Relaxed structures from a DFT study of the reaction N-MoF5* + NH3 → N-MoF4(NH2)* + HF (co-reactant's ligand exchange; following N-H* + MoF6 → N-MoF5* + HF; the grafted Mo is bonded to one N of the surface; one surface proton has also moved) on β-Si3N4(0001) with 6.0 NH2 and 6.0 NH per nm²

They can include metastable forms and reference structures, such as a clean host or a free molecule. Learned potentials proposed many of the starting structures, and made any amorphous part.

A slab (F5H47MoN70Si45), relaxed in r2SCAN+rVV10 with the first 60 atoms held:
168
Lattice="13.1581 0 0 -6.5791 11.3953 0 0 0 25" pbc="T T F"
H 10.907 0.976 6
H 6.859 1.361 6
H 1.971 1.461 6
H 4.328 4.775 6
H 0.28 5.159 6
H 8.55 5.26 6
H -2.251 8.573 6
H 6.859 8.958 6
H 1.971 9.058 6
H 4.546 1.866 6.36
H -0.657 2.727 6.36
H 9.269 3.005 6.359
H -2.033 5.664 6.36
H 5.922 6.525 6.36
H 2.689 6.803 6.359
H 4.546 9.463 6.36
H -0.657 10.323 6.36
H -3.89 10.602 6.359
N 8.772 0 7.197
Si 10.487 0.212 7.197
Si 7.731 1.379 7.197
Si 1.52 2.207 7.197
N -0.203 2.392 7.197
N 4.609 2.426 7.197
N 8.752 2.779 7.197
N 2.193 3.798 7.197
Si 3.908 4.011 7.197
Si 1.152 5.177 7.197
Si 8.099 6.006 7.197
N -1.97 6.225 7.197
N 6.376 6.191 7.197
N 2.173 6.577 7.197
N -4.386 7.597 7.197
Si -2.672 7.809 7.197
Si 7.731 8.975 7.197
Si 1.52 9.804 7.197
N -0.203 9.989 7.197
N 4.609 10.023 7.197
N -4.406 10.375 7.197
N 4.386 0 8.649
N 10.985 1.02 8.649
N 1.97 1.372 8.649
N 6.783 1.406 8.649
Si 5.059 1.591 8.649
Si -1.152 2.42 8.649
Si 9.251 3.586 8.649
N -2.193 3.799 8.649
N 4.406 4.818 8.649
N 0.203 5.205 8.649
N 8.549 5.171 8.649
Si -1.52 5.389 8.649
Si 5.427 6.218 8.649
Si 2.672 7.384 8.649
N 4.386 7.597 8.649
N -2.173 8.617 8.649
N 1.97 8.969 8.649
N 6.782 9.003 8.649
Si 5.059 9.188 8.649
Si -1.152 10.017 8.649
Si -3.908 11.183 8.649
Si 10.495 0.201 10.106
Si 7.74 1.392 10.105
Si 1.504 2.207 10.1
N -0.219 2.397 10.095
N 4.622 2.419 10.097
N 8.762 2.791 10.095
N 2.189 3.801 10.124
Si 3.912 4 10.101
Si 1.152 5.18 10.097
Si 8.089 6.007 10.103
N -1.962 6.214 10.091
N 6.361 6.185 10.093
N 2.185 6.582 10.102
N -4.386 7.597 10.119
Si -2.668 7.801 10.103
Si 7.74 8.988 10.109
Si 1.499 9.809 10.097
N -0.22 9.987 10.096
N 4.614 10.006 10.098
N -4.397 10.391 10.092
N 2.193 11.391 10.129
N 1.963 1.386 11.549
Si 2.708 7.433 11.503
N 4.391 0.006 11.64
N 10.989 1.001 11.559
N 6.802 1.422 11.558
Si 5.086 1.588 11.557
Si -1.169 2.407 11.556
Si 9.239 3.604 11.561
N 10.962 3.799 11.645
N 4.381 4.821 11.558
N 0.208 5.235 11.555
N 8.525 5.176 11.557
Si -1.528 5.391 11.556
Si 5.427 6.204 11.556
N 4.399 7.599 11.632
N -2.167 8.599 11.554
N 1.936 8.959 11.562
N 6.808 9.019 11.565
Si 5.1 9.196 11.562
Si -1.171 10.004 11.557
Si -3.908 11.203 11.551
N -0.145 2.436 12.922
N 4.591 2.46 12.942
N 8.753 2.731 12.944
N 6.415 6.222 12.942
N -2.031 6.255 12.936
N -0.161 10.017 12.936
N 4.555 10.046 12.93
N -4.407 10.347 12.927
Si 10.491 0.226 13.038
Si 7.722 1.374 13.034
Si 1.545 2.199 13.02
Si 3.918 4.016 13.028
Si 1.087 5.077 13.019
Si 8.115 6.017 13.027
N 2.185 6.55 13
Si -2.693 7.835 13.029
Si 1.527 9.844 13.005
N 2.205 3.804 13.15
N 8.766 7.603 13.147
Si 7.733 8.983 13.059
N 8.779 0.009 13.157
H 9.499 2.693 13.639
H -2.478 5.634 13.615
H 3.036 6.314 13.555
H 1.728 7.255 13.6
H -3.686 10.349 13.646
H -0.522 10.653 13.645
H 4.218 1.831 13.652
H -0.528 3.011 13.668
H 6.034 6.845 13.652
H 4.439 9.427 13.727
N 10.923 1.124 14.438
N 6.744 1.27 14.445
N 2.102 1.404 14.437
N 4.278 4.956 14.405
N 0.132 5.134 14.423
N 8.685 5.201 14.433
H -0.611 5.819 14.448
N -2.263 8.726 14.434
N 1.911 8.957 14.452
N 6.893 9.017 14.529
H 1.78 0.465 14.623
H 11.909 1.287 14.584
H 8.376 4.248 14.562
H 5.198 5.313 14.605
H 6.117 2.028 14.667
H -1.293 8.869 14.67
H 6.183 9.694 14.751
F 4.232 7.89 14.937
H 3.678 4.944 15.216
H 6.875 8.226 15.165
H 10.518 0.721 15.276
H 7.222 0.931 15.269
H 2.095 1.965 15.277
H 0.653 5.139 15.29
H 8.504 5.746 15.269
H -2.814 8.518 15.255
F 2.177 6.659 15.954
Mo 2.7 8.489 15.952
F 3.469 10.202 16.165
N 6.548 6.732 16.699
H 6.377 5.738 16.815
H 5.648 7.185 16.862
F 1.338 8.85 17.157
F 3.901 8.032 17.414
H 7.13 6.997 17.488

A slab (F5H47MoN70Si45), relaxed in r2SCAN+rVV10 with the first 60 atoms held:
168
Lattice="13.1581 0 0 -6.5791 11.3953 0 0 0 25" pbc="T T F"
H 10.907 0.976 6
H 6.859 1.361 6
H 1.971 1.461 6
H 4.328 4.775 6
H 0.28 5.159 6
H 8.55 5.26 6
H -2.251 8.573 6
H 6.859 8.958 6
H 1.971 9.058 6
H 4.546 1.866 6.36
H -0.657 2.727 6.36
H 9.269 3.005 6.359
H -2.033 5.664 6.36
H 5.922 6.525 6.36
H 2.689 6.803 6.359
H 4.546 9.463 6.36
H -0.657 10.323 6.36
H -3.89 10.602 6.359
N 8.772 0 7.197
Si 10.487 0.212 7.197
Si 7.731 1.379 7.197
Si 1.52 2.207 7.197
N -0.203 2.392 7.197
N 4.609 2.426 7.197
N 8.752 2.779 7.197
N 2.193 3.798 7.197
Si 3.908 4.011 7.197
Si 1.152 5.177 7.197
Si 8.099 6.006 7.197
N -1.97 6.225 7.197
N 6.376 6.191 7.197
N 2.173 6.577 7.197
N -4.386 7.597 7.197
Si -2.672 7.809 7.197
Si 7.731 8.975 7.197
Si 1.52 9.804 7.197
N -0.203 9.989 7.197
N 4.609 10.023 7.197
N -4.406 10.375 7.197
N 4.386 0 8.649
N 10.985 1.02 8.649
N 1.97 1.372 8.649
N 6.783 1.406 8.649
Si 5.059 1.591 8.649
Si -1.152 2.42 8.649
Si 9.251 3.586 8.649
N -2.193 3.799 8.649
N 4.406 4.818 8.649
N 0.203 5.205 8.649
N 8.549 5.171 8.649
Si -1.52 5.389 8.649
Si 5.427 6.218 8.649
Si 2.672 7.384 8.649
N 4.386 7.597 8.649
N -2.173 8.617 8.649
N 1.97 8.969 8.649
N 6.782 9.003 8.649
Si 5.059 9.188 8.649
Si -1.152 10.017 8.649
Si -3.908 11.183 8.649
Si 10.494 0.202 10.107
Si 7.738 1.393 10.106
Si 1.504 2.204 10.103
N -0.22 2.397 10.098
N 4.62 2.418 10.098
N 8.763 2.791 10.096
N 2.19 3.797 10.127
Si 3.911 3.998 10.1
Si 1.154 5.177 10.099
Si 8.092 6.008 10.103
N -1.96 6.215 10.091
N 6.363 6.184 10.092
N 2.191 6.577 10.099
N -4.386 7.6 10.118
Si -2.668 7.802 10.102
Si 7.741 8.99 10.105
Si 1.5 9.812 10.088
N -0.219 9.992 10.093
N 4.615 10.006 10.101
N -4.4 10.395 10.098
N 2.193 11.393 10.123
Si 2.712 7.429 11.5
N -2.168 8.607 11.548
N 1.947 8.958 11.538
N 4.384 0.009 11.649
N 10.992 0.999 11.562
N 1.956 1.386 11.559
N 6.798 1.42 11.557
Si 5.084 1.591 11.563
Si -1.168 2.407 11.561
Si 9.239 3.605 11.563
N 4.382 4.822 11.554
N 0.211 5.233 11.558
N 8.54 5.182 11.552
Si -1.525 5.391 11.556
Si 5.439 6.196 11.558
N 4.407 7.595 11.648
N 6.804 9.019 11.56
Si 5.094 9.194 11.565
Si -1.171 10.011 11.554
Si -3.914 11.202 11.566
N 10.962 3.799 11.65
N -0.15 2.429 12.934
N 4.595 2.469 12.949
N 8.73 2.739 12.941
N 6.436 6.198 12.939
N -2.011 6.263 12.936
N -0.156 10.015 12.923
N 4.56 10.048 12.941
N -4.414 10.338 12.949
Si 10.48 0.229 13.036
Si 7.714 1.371 13.037
Si 1.543 2.208 13.028
Si 3.915 4.023 13.024
Si 1.09 5.098 13.026
Si 8.138 6.01 13.033
N 2.198 6.554 12.996
Si -2.674 7.845 13.027
Si 7.73 8.963 13.035
Si 1.531 9.841 12.975
N 8.775 0.009 13.129
N -4.377 7.604 13.147
N 2.201 3.814 13.154
H 3.053 6.289 13.539
H -2.433 5.637 13.623
H 6.102 6.883 13.618
H 1.786 7.283 13.612
H -3.662 10.29 13.639
H -0.51 10.642 13.645
H 4.23 1.841 13.663
H 9.444 2.756 13.667
H -0.553 2.97 13.694
H 4.348 9.442 13.728
N 2.113 1.416 14.44
N 4.274 5.013 14.378
N 8.709 5.218 14.438
N -2.259 8.745 14.429
N 6.746 8.846 14.437
N 1.963 8.928 14.37
N 10.891 1.095 14.465
N 6.764 1.241 14.457
N 0.159 5.192 14.451
H -0.548 5.917 14.471
H 1.829 0.464 14.613
H 5.224 5.283 14.576
H -1.279 8.879 14.638
H 11.87 1.195 14.693
H 6.146 1.984 14.738
H 8.371 4.31 14.71
H 6.104 9.57 14.716
H 7.213 0.794 15.248
H 3.718 4.932 15.218
H 9.017 5.78 15.223
H 7.184 8.43 15.247
H 10.372 0.78 15.277
H 2.112 1.967 15.287
H 0.718 5.227 15.296
H -2.703 8.344 15.25
F 2.368 6.779 16.014
Mo 2.109 8.663 16.109
F 3.984 8.849 16.14
F 0.25 8.286 16.307
F 1.867 10.517 16.418
H -2.047 5.477 16.629
H -1.48 6.994 16.72
N -2.335 6.443 16.754
H -2.664 6.51 17.712
F 2.156 8.574 18.02

A slab (F5H47MoN70Si45), relaxed in r2SCAN+rVV10 with the first 60 atoms held:
168
Lattice="13.1581 0 0 -6.5791 11.3953 0 0 0 25" pbc="T T F"
H 10.907 0.976 6
H 6.859 1.361 6
H 1.971 1.461 6
H 4.328 4.775 6
H 0.28 5.159 6
H 8.55 5.26 6
H -2.251 8.573 6
H 6.859 8.958 6
H 1.971 9.058 6
H 4.546 1.866 6.36
H -0.657 2.727 6.36
H 9.268 3.005 6.359
H -2.033 5.664 6.36
H 5.922 6.525 6.36
H 2.69 6.803 6.359
H 4.546 9.463 6.36
H -0.657 10.323 6.36
H -3.89 10.602 6.359
N 8.772 0 7.197
Si 10.487 0.212 7.197
Si 7.731 1.378 7.197
Si 1.52 2.207 7.197
N -0.203 2.392 7.197
N 4.609 2.426 7.197
N 8.752 2.779 7.197
N 2.193 3.798 7.197
Si 3.908 4.011 7.197
Si 1.152 5.177 7.197
Si 8.099 6.006 7.197
N -1.97 6.225 7.197
N 6.376 6.19 7.197
N 2.173 6.577 7.197
N -4.386 7.597 7.197
Si -2.672 7.809 7.197
Si 7.731 8.975 7.197
Si 1.52 9.804 7.197
N -0.203 9.989 7.197
N 4.609 10.023 7.197
N -4.406 10.375 7.197
N 4.386 0 8.649
N 10.985 1.02 8.649
N 1.97 1.372 8.649
N 6.782 1.406 8.649
Si 5.059 1.591 8.649
Si -1.152 2.42 8.649
Si 9.251 3.586 8.649
N -2.193 3.798 8.649
N 4.406 4.818 8.649
N 0.203 5.205 8.649
N 8.549 5.171 8.649
Si -1.52 5.39 8.649
Si 5.427 6.218 8.649
Si 2.672 7.384 8.649
N 4.386 7.597 8.649
N -2.173 8.617 8.649
N 1.97 8.969 8.649
N 6.782 9.003 8.649
Si 5.059 9.188 8.649
Si -1.152 10.017 8.649
Si -3.908 11.183 8.649
Si 10.495 0.201 10.106
Si 7.74 1.392 10.105
Si 1.504 2.207 10.1
N -0.22 2.397 10.095
N 4.622 2.42 10.098
N 8.762 2.791 10.095
N 2.189 3.801 10.124
Si 3.911 4 10.102
Si 1.152 5.18 10.098
Si 8.089 6.007 10.104
N -1.962 6.214 10.092
N 6.361 6.184 10.094
N 2.185 6.582 10.102
N -4.386 7.597 10.119
Si -2.669 7.801 10.103
Si 7.739 8.988 10.11
Si 1.499 9.81 10.097
N -0.22 9.987 10.097
N 4.614 10.007 10.098
N -4.397 10.391 10.092
N 2.193 11.391 10.129
N 1.963 1.386 11.55
Si 2.708 7.433 11.503
N 4.391 0.006 11.641
N 10.988 1.001 11.559
N 6.803 1.421 11.558
Si 5.086 1.588 11.558
Si -1.169 2.407 11.556
Si 9.239 3.604 11.561
N 10.962 3.799 11.646
N 4.38 4.822 11.559
N 0.208 5.235 11.555
N 8.526 5.176 11.557
Si -1.528 5.391 11.557
Si 5.427 6.203 11.556
N 4.399 7.599 11.633
N -2.168 8.599 11.555
N 1.936 8.959 11.562
N 6.808 9.019 11.566
Si 5.099 9.196 11.562
Si -1.172 10.004 11.558
Si -3.908 11.204 11.552
N -0.144 2.436 12.923
N 4.593 2.46 12.942
N 8.752 2.731 12.944
N 6.415 6.219 12.942
N -2.031 6.255 12.937
N -0.161 10.016 12.936
N 4.555 10.047 12.929
N -4.408 10.347 12.928
Si 10.49 0.227 13.038
Si 7.722 1.374 13.034
Si 1.546 2.199 13.02
Si 3.92 4.016 13.031
Si 1.088 5.076 13.019
Si 8.114 6.016 13.027
N 2.183 6.551 13
Si -2.694 7.835 13.029
Si 1.527 9.844 13.004
N 2.206 3.804 13.15
N 8.765 7.603 13.147
Si 7.733 8.983 13.059
N 8.778 0.009 13.157
H 9.497 2.696 13.64
H -2.479 5.634 13.615
H 3.033 6.322 13.557
H 1.72 7.254 13.596
H -3.688 10.351 13.648
H -0.523 10.65 13.647
H 4.225 1.832 13.654
H -0.528 3.01 13.669
H 6.026 6.826 13.66
H 4.438 9.428 13.727
N 10.923 1.123 14.439
N 6.745 1.271 14.446
N 2.103 1.404 14.438
N 4.278 4.95 14.413
N 0.131 5.133 14.423
N 8.683 5.2 14.434
H -0.613 5.818 14.445
N -2.264 8.725 14.435
N 1.915 8.959 14.453
N 6.899 9.023 14.533
H 1.78 0.467 14.627
H 11.909 1.286 14.585
H 8.37 4.248 14.561
H 5.197 5.296 14.633
H 6.122 2.03 14.672
H -1.294 8.866 14.675
H 6.186 9.699 14.749
F 4.233 7.887 14.934
H 3.665 4.94 15.214
H 6.856 8.22 15.152
H 10.517 0.72 15.277
H 7.225 0.929 15.268
H 2.1 1.969 15.276
H 0.653 5.141 15.29
H 8.492 5.744 15.269
H -2.819 8.517 15.253
F 2.174 6.658 15.948
Mo 2.703 8.486 15.95
F 3.479 10.195 16.167
N 6.569 6.756 16.723
H 5.644 7.164 16.865
H 6.482 5.78 16.987
F 1.342 8.85 17.156
H 7.156 7.174 17.438
F 3.899 8.018 17.413

A slab (F4H46MoN70Si45), relaxed in r2SCAN+rVV10 with the first 60 atoms held:
166
Lattice="13.1581 0 0 -6.5791 11.3953 0 0 0 25" pbc="T T F"
H 10.907 0.976 6
H 6.859 1.361 6
H 1.971 1.461 6
H 4.328 4.775 6
H 0.28 5.159 6
H 8.55 5.26 6
H -2.251 8.573 6
H 6.859 8.958 6
H 1.971 9.058 6
H 4.546 1.866 6.36
H -0.657 2.727 6.36
H 9.269 3.005 6.359
H -2.033 5.664 6.36
H 5.922 6.525 6.36
H 2.689 6.803 6.359
H 4.546 9.463 6.36
H -0.657 10.323 6.36
H -3.89 10.602 6.359
N 8.772 0 7.197
Si 10.487 0.212 7.197
Si 7.731 1.379 7.197
Si 1.52 2.207 7.197
N -0.203 2.392 7.197
N 4.609 2.426 7.197
N 8.752 2.779 7.197
N 2.193 3.798 7.197
Si 3.908 4.011 7.197
Si 1.152 5.177 7.197
Si 8.099 6.006 7.197
N -1.97 6.225 7.197
N 6.376 6.191 7.197
N 2.173 6.577 7.197
N -4.386 7.597 7.197
Si -2.672 7.809 7.197
Si 7.731 8.975 7.197
Si 1.52 9.804 7.197
N -0.203 9.989 7.197
N 4.609 10.023 7.197
N -4.406 10.375 7.197
N 4.386 0 8.649
N 10.985 1.02 8.649
N 1.97 1.372 8.649
N 6.783 1.406 8.649
Si 5.059 1.591 8.649
Si -1.152 2.42 8.649
Si 9.251 3.586 8.649
N -2.193 3.799 8.649
N 4.406 4.818 8.649
N 0.203 5.205 8.649
N 8.549 5.171 8.649
Si -1.52 5.389 8.649
Si 5.427 6.218 8.649
Si 2.672 7.384 8.649
N 4.386 7.597 8.649
N -2.173 8.617 8.649
N 1.97 8.969 8.649
N 6.782 9.003 8.649
Si 5.059 9.188 8.649
Si -1.152 10.017 8.649
Si -3.908 11.183 8.649
Si 10.495 0.201 10.106
Si 7.741 1.391 10.103
Si 1.504 2.207 10.1
N -0.22 2.398 10.095
N 4.62 2.418 10.095
N 8.76 2.794 10.096
N 2.188 3.8 10.123
Si 3.91 3.999 10.103
Si 1.152 5.18 10.097
Si 8.089 6.008 10.104
N -1.962 6.215 10.09
N 6.361 6.184 10.095
N 2.186 6.581 10.099
N -4.385 7.597 10.12
Si -2.668 7.801 10.103
Si 7.739 8.987 10.11
Si 1.5 9.809 10.096
N -0.22 9.984 10.097
N 4.616 10.007 10.099
N -4.396 10.39 10.093
N 2.194 11.391 10.126
N 1.963 1.384 11.549
Si 2.71 7.434 11.499
N 4.394 0 11.64
N 10.984 1.007 11.555
N 6.802 1.418 11.555
Si 5.086 1.583 11.552
Si -1.17 2.41 11.555
Si 9.237 3.608 11.564
N 10.96 3.803 11.646
N 4.379 4.816 11.563
N 0.208 5.24 11.555
N 8.522 5.181 11.561
Si -1.526 5.393 11.555
Si 5.423 6.198 11.554
N 4.401 7.598 11.63
N -2.167 8.598 11.556
N 1.937 8.959 11.559
N 6.809 9.015 11.567
Si 5.099 9.196 11.564
Si -1.165 10 11.563
Si -3.905 11.203 11.551
N -0.143 2.44 12.921
N 4.594 2.45 12.934
N 8.746 2.738 12.947
N 6.409 6.215 12.944
N -2.037 6.256 12.935
N -0.153 10.012 12.945
N 4.554 10.052 12.925
N -4.402 10.35 12.931
Si 10.49 0.231 13.036
Si 7.722 1.375 13.028
Si 1.547 2.201 13.02
Si 3.921 4.003 13.04
Si 1.094 5.079 13.017
Si 8.107 6.021 13.03
N 2.197 6.545 12.992
Si -2.701 7.835 13.026
Si 1.541 9.84 13.01
N 2.205 3.804 13.142
Si 7.732 8.993 13.063
N 8.778 0.014 13.152
N 8.757 7.606 13.156
H 3.051 6.325 13.537
H 9.493 2.696 13.642
H -2.48 5.627 13.608
H 1.756 7.256 13.603
H -3.681 10.354 13.648
H -0.504 10.674 13.636
H 4.235 1.824 13.653
H -0.521 3.024 13.663
H 5.957 6.744 13.686
H 4.505 9.478 13.761
N 10.923 1.136 14.433
N 6.744 1.271 14.446
N 2.107 1.413 14.438
N 0.138 5.146 14.422
N 8.676 5.206 14.436
H -0.604 5.832 14.433
N -2.262 8.726 14.43
N 2.008 8.928 14.412
N 4.308 4.846 14.458
H 1.789 0.478 14.648
H 11.909 1.323 14.551
H 8.368 4.26 14.608
H -1.286 8.869 14.638
N 6.924 9.147 14.555
H 6.12 2.036 14.658
H 5.227 5.186 14.678
H 6.357 9.973 14.69
F 4.426 7.697 15.034
H 6.445 8.381 15.01
H 3.638 5.07 15.178
H 10.57 0.684 15.27
H 7.262 0.991 15.268
H 2.134 1.989 15.268
H 0.673 5.185 15.282
H 8.666 5.758 15.282
H -2.805 8.526 15.259
F 2.29 6.595 15.867
Mo 2.814 8.451 15.91
F 3.883 10.037 15.94
H 0.487 9.47 16.745
N 1.366 9.066 17.032
F 3.634 8.088 17.622
H 1.446 8.976 18.036

A slab (F4H46MoN70Si45), relaxed in r2SCAN+rVV10 with the first 60 atoms held:
166
Lattice="13.1581 0 0 -6.5791 11.3953 0 0 0 25" pbc="T T F"
H 10.907 0.976 6
H 6.859 1.361 6
H 1.971 1.461 6
H 4.328 4.775 6
H 0.28 5.159 6
H 8.55 5.26 6
H -2.251 8.573 6
H 6.859 8.958 6
H 1.971 9.058 6
H 4.546 1.866 6.36
H -0.657 2.727 6.36
H 9.269 3.005 6.359
H -2.033 5.664 6.36
H 5.922 6.525 6.36
H 2.689 6.803 6.359
H 4.546 9.463 6.36
H -0.657 10.323 6.36
H -3.89 10.602 6.359
N 8.772 0 7.197
Si 10.487 0.212 7.197
Si 7.731 1.379 7.197
Si 1.52 2.207 7.197
N -0.203 2.392 7.197
N 4.609 2.426 7.197
N 8.752 2.779 7.197
N 2.193 3.798 7.197
Si 3.908 4.011 7.197
Si 1.152 5.177 7.197
Si 8.099 6.006 7.197
N -1.97 6.225 7.197
N 6.376 6.191 7.197
N 2.173 6.577 7.197
N -4.386 7.597 7.197
Si -2.672 7.809 7.197
Si 7.731 8.975 7.197
Si 1.52 9.804 7.197
N -0.203 9.989 7.197
N 4.609 10.023 7.197
N -4.406 10.375 7.197
N 4.386 0 8.649
N 10.985 1.02 8.649
N 1.97 1.372 8.649
N 6.783 1.406 8.649
Si 5.059 1.591 8.649
Si -1.152 2.42 8.649
Si 9.251 3.586 8.649
N -2.193 3.799 8.649
N 4.406 4.818 8.649
N 0.203 5.205 8.649
N 8.549 5.171 8.649
Si -1.52 5.389 8.649
Si 5.427 6.218 8.649
Si 2.672 7.384 8.649
N 4.386 7.597 8.649
N -2.173 8.617 8.649
N 1.97 8.969 8.649
N 6.782 9.003 8.649
Si 5.059 9.188 8.649
Si -1.152 10.017 8.649
Si -3.908 11.183 8.649
Si 10.497 0.2 10.108
Si 7.74 1.392 10.106
Si 1.503 2.207 10.1
N -0.222 2.395 10.096
N 4.624 2.419 10.095
N 8.762 2.793 10.096
N 2.188 3.8 10.122
Si 3.911 3.998 10.101
Si 1.153 5.18 10.098
Si 8.09 6.008 10.103
N -1.963 6.214 10.09
N 6.363 6.184 10.092
N 2.187 6.582 10.099
N -4.386 7.598 10.122
Si -2.668 7.801 10.104
Si 7.739 8.989 10.11
Si 1.499 9.809 10.096
N -0.22 9.988 10.094
N 4.617 10.006 10.101
N -4.399 10.392 10.093
N 2.195 11.392 10.136
Si 5.426 6.197 11.55
Si 2.709 7.434 11.499
N 4.389 0.008 11.635
N 10.992 0.996 11.567
N 1.958 1.388 11.552
N 6.805 1.421 11.561
Si 5.086 1.588 11.556
Si -1.168 2.408 11.559
Si 9.24 3.605 11.563
N 10.962 3.8 11.647
N 4.383 4.817 11.555
N 0.21 5.239 11.556
N 8.527 5.179 11.559
Si -1.524 5.392 11.554
N 4.403 7.595 11.632
N -2.17 8.601 11.555
N 1.938 8.961 11.556
N 6.809 9.021 11.569
Si 5.098 9.192 11.566
Si -1.173 10.007 11.554
Si -3.909 11.208 11.551
N -0.142 2.451 12.925
N 4.587 2.459 12.936
N 8.753 2.727 12.943
N 6.423 6.22 12.932
N -2.031 6.257 12.932
N -0.16 10.027 12.923
N 4.534 10.027 12.936
N -4.402 10.351 12.931
Si 10.488 0.215 13.04
Si 7.719 1.371 13.04
Si 1.55 2.211 13.021
Si 3.92 4.017 13.033
Si 1.095 5.093 13.023
Si 8.121 6.022 13.027
N 2.201 6.549 12.989
Si -2.685 7.839 13.034
Si 1.525 9.83 13.011
N 2.207 3.814 13.143
Si 7.74 8.988 13.059
N 8.776 0.005 13.199
N -4.389 7.608 13.163
H 3.055 6.314 13.534
H 4.217 1.832 13.648
H 9.489 2.71 13.647
H -2.455 5.629 13.616
H 1.77 7.266 13.606
H -3.682 10.359 13.65
H -0.509 3.058 13.656
H 5.989 6.774 13.664
H 4.395 9.412 13.737
H -0.538 10.628 13.652
N 10.975 1.105 14.433
N 6.725 1.301 14.441
N 2.108 1.419 14.438
N 4.312 4.922 14.416
N 0.148 5.161 14.433
N 8.676 5.201 14.433
N -2.243 8.72 14.44
N 1.889 8.887 14.408
H 11.959 1.326 14.493
H -0.587 5.856 14.451
N 6.911 9.116 14.542
H 1.792 0.482 14.642
H 6.088 2.058 14.636
H 8.353 4.263 14.616
H 5.252 5.188 14.649
H 6.242 9.865 14.648
H -1.272 8.816 14.698
H 6.586 8.324 15.075
H 3.664 5.084 15.174
F 4.258 8.036 15.212
H 10.666 0.693 15.305
H 7.148 0.95 15.288
H 2.128 1.991 15.271
H 0.702 5.224 15.282
H 8.712 5.754 15.277
H -2.813 8.538 15.255
H 2.384 11.058 15.823
F 2.373 6.45 15.879
Mo 2.505 8.408 15.995
N 2.733 10.302 16.395
F 0.853 8.198 16.866
H 3.083 10.592 17.299
F 3.455 8.301 17.661
